Relaxed structures: Fm-3m Co(100) on Fm-3m Fe3Si(100)

5 cells of Co(100) on 2 of Fe3Si(100), with [031] along [001]; the film is strained by +1.3% and +1.3% in the plane and −1.4% along its normal. The learned potential PET-MAD placed the film on the substrate, for up to three pairs of terminations. DFT then relaxed up to 6 Å on each side of the interface, with the rest of the substrate held and the rest of the film rigid, and the same atoms of each slab alone.

The interface (Co35Fe30Si10), relaxed in r2SCAN+rVV10:
75
Lattice="3.9658 3.9658 0 -3.9658 3.9658 0 0 0 38.4" pbc="T T F"
Si 0 0 6.753
Fe -1.983 1.983 6.753
Fe 1.983 1.983 6.753
Si 0 3.966 6.753
Fe 0 1.983 8.155
Fe -1.983 3.966 8.155
Fe 1.983 3.966 8.155
Fe 0 5.949 8.155
Fe 0 0 9.557
Si -1.983 1.983 9.557
Si 1.983 1.983 9.557
Fe 0 3.966 9.557
Fe 0 1.983 10.959
Fe -1.983 3.966 10.959
Fe 1.983 3.966 10.959
Fe 0 5.949 10.959
Si 0 0 12.361
Fe -1.983 1.983 12.361
Fe 1.983 1.983 12.361
Si 0 3.966 12.361
Fe 0 1.983 13.764
Fe -1.983 3.966 13.764
Fe 1.983 3.966 13.764
Fe 0 5.949 13.764
Fe 0 0 15.161
Si -1.983 1.983 15.167
Si 1.982 1.983 15.168
Fe 0 3.966 15.161
Fe -0.007 1.964 16.581
Fe -1.964 3.959 16.58
Fe 1.964 3.973 16.58
Fe 0.006 5.967 16.579
Si -3.964 3.966 17.848
Si -0.001 3.966 17.848
Fe 1.983 1.984 17.999
Fe 1.981 5.949 18.061
Fe 0.025 1.518 19.635
Fe 1.513 3.939 19.638
Fe -1.518 3.993 19.636
Fe -0.03 6.419 19.638
Co 1.981 1.983 21.205
Co -0.417 2.835 21.457
Co -2.835 3.552 21.458
Co 2.834 4.381 21.457
Co 0.412 5.098 21.457
Co 0.428 1.214 23.122
Co 1.212 3.537 23.121
Co -1.214 4.396 23.122
Co 1.981 5.949 23.112
Co -0.431 6.719 23.121
Co 1.981 1.984 24.849
Co -0.405 2.786 24.828
Co -2.787 3.563 24.828
Co 2.783 4.37 24.828
Co 0.402 5.147 24.828
Co 0.395 1.19 26.552
Co 1.188 3.57 26.552
Co -1.191 4.363 26.552
Co 1.981 5.949 26.552
Co -0.398 6.743 26.552
Co 1.981 1.984 28.279
Co -0.398 2.777 28.279
Co -2.778 3.57 28.279
Co 2.774 4.363 28.279
Co 0.395 5.156 28.279
Co 0.395 1.19 30.005
Co 1.188 3.57 30.005
Co -1.191 4.363 30.005
Co 1.981 5.949 30.005
Co -0.398 6.743 30.005
Co 1.981 1.984 31.731
Co -0.398 2.777 31.731
Co -2.778 3.57 31.731
Co 2.774 4.363 31.731
Co 0.395 5.156 31.731

The strained slab of Fm-3m Co(100) alone (Co35), relaxed in r2SCAN+rVV10:
35
Lattice="3.9658 3.9658 0 -3.9658 3.9658 0 0 0 24" pbc="T T F"
Co -0.355 2.758 6.879
Co -2.735 3.551 6.879
Co 2.817 4.344 6.879
Co 0.438 5.137 6.879
Co -1.942 5.93 6.879
Co 0.438 1.172 8.552
Co -1.942 1.965 8.552
Co 1.231 3.551 8.552
Co -1.149 4.344 8.552
Co -0.355 6.724 8.552
Co -0.356 2.758 10.281
Co -2.735 3.551 10.281
Co 2.817 4.344 10.281
Co 0.438 5.137 10.281
Co -1.942 5.93 10.281
Co 0.438 1.172 12
Co -1.942 1.965 12
Co 1.231 3.551 12
Co -1.149 4.344 12
Co -0.355 6.724 12
Co -0.355 2.758 13.726
Co -2.735 3.551 13.726
Co 2.817 4.344 13.726
Co 0.438 5.137 13.726
Co -1.942 5.93 13.726
Co 0.438 1.172 15.453
Co -1.942 1.965 15.453
Co 1.231 3.551 15.453
Co -1.149 4.344 15.453
Co -0.355 6.724 15.453
Co -0.355 2.758 17.179
Co -2.735 3.551 17.179
Co 2.817 4.344 17.179
Co 0.438 5.137 17.179
Co -1.942 5.93 17.179

The interface (Co35Fe30Si10), relaxed in r2SCAN+rVV10:
75
Lattice="3.9658 3.9658 0 -3.9658 3.9658 0 0 0 38.4" pbc="T T F"
Fe 0 1.983 6.744
Fe -1.983 3.966 6.744
Fe 1.983 3.966 6.744
Fe 0 5.949 6.744
Fe 0 0 8.146
Si -1.983 1.983 8.146
Si 1.983 1.983 8.146
Fe 0 3.966 8.146
Fe 0 1.983 9.548
Fe -1.983 3.966 9.548
Fe 1.983 3.966 9.548
Fe 0 5.949 9.548
Si 0 0 10.95
Fe -1.983 1.983 10.95
Fe 1.983 1.983 10.95
Si 0 3.966 10.95
Fe 0 1.983 12.352
Fe -1.983 3.966 12.352
Fe 1.983 3.966 12.352
Fe 0 5.949 12.352
Fe 0 0 13.754
Si -1.983 1.983 13.754
Si 1.983 1.983 13.754
Fe 0 3.966 13.754
Fe 0 1.98 15.166
Fe -1.984 3.964 15.165
Fe 1.984 3.964 15.165
Fe 0 5.948 15.165
Si 0 3.963 16.588
Fe -1.983 5.945 16.57
Fe 1.983 5.946 16.57
Si 0 7.927 16.59
Fe 0.016 1.986 17.996
Fe -1.975 3.946 17.998
Fe 1.974 3.977 17.998
Fe -0.016 5.935 18
Si 1.983 1.983 19.269
Si 1.983 5.94 19.269
Fe 0 7.926 19.372
Fe -0.003 3.954 19.466
Co 0.685 2.238 21.178
Co -1.701 3.248 21.185
Co 1.702 4.633 21.176
Co -0.699 5.64 21.184
Co -0.001 7.902 21.61
Co -0.002 3.938 22.873
Co -0.831 1.625 23.003
Co 2.308 3.109 23.002
Co -2.315 4.768 23.003
Co 0.828 6.248 23.003
Co 0.768 2.351 24.712
Co -1.588 3.166 24.712
Co 1.583 4.708 24.712
Co -0.774 5.522 24.712
Co -0.003 7.902 24.667
Co -0.796 1.557 26.421
Co 2.377 3.143 26.421
Co -0.003 3.937 26.421
Co -2.382 4.73 26.421
Co 0.79 6.316 26.421
Co 0.79 2.35 28.148
Co -1.589 3.143 28.148
Co 1.584 4.73 28.148
Co -0.796 5.523 28.148
Co -0.003 7.902 28.148
Co -0.796 1.557 29.874
Co 2.377 3.143 29.874
Co -0.003 3.937 29.874
Co -2.382 4.73 29.874
Co 0.79 6.316 29.874
Co 0.79 2.35 31.601
Co -1.589 3.143 31.601
Co 1.584 4.73 31.601
Co -0.796 5.523 31.601
Co -0.003 7.902 31.601
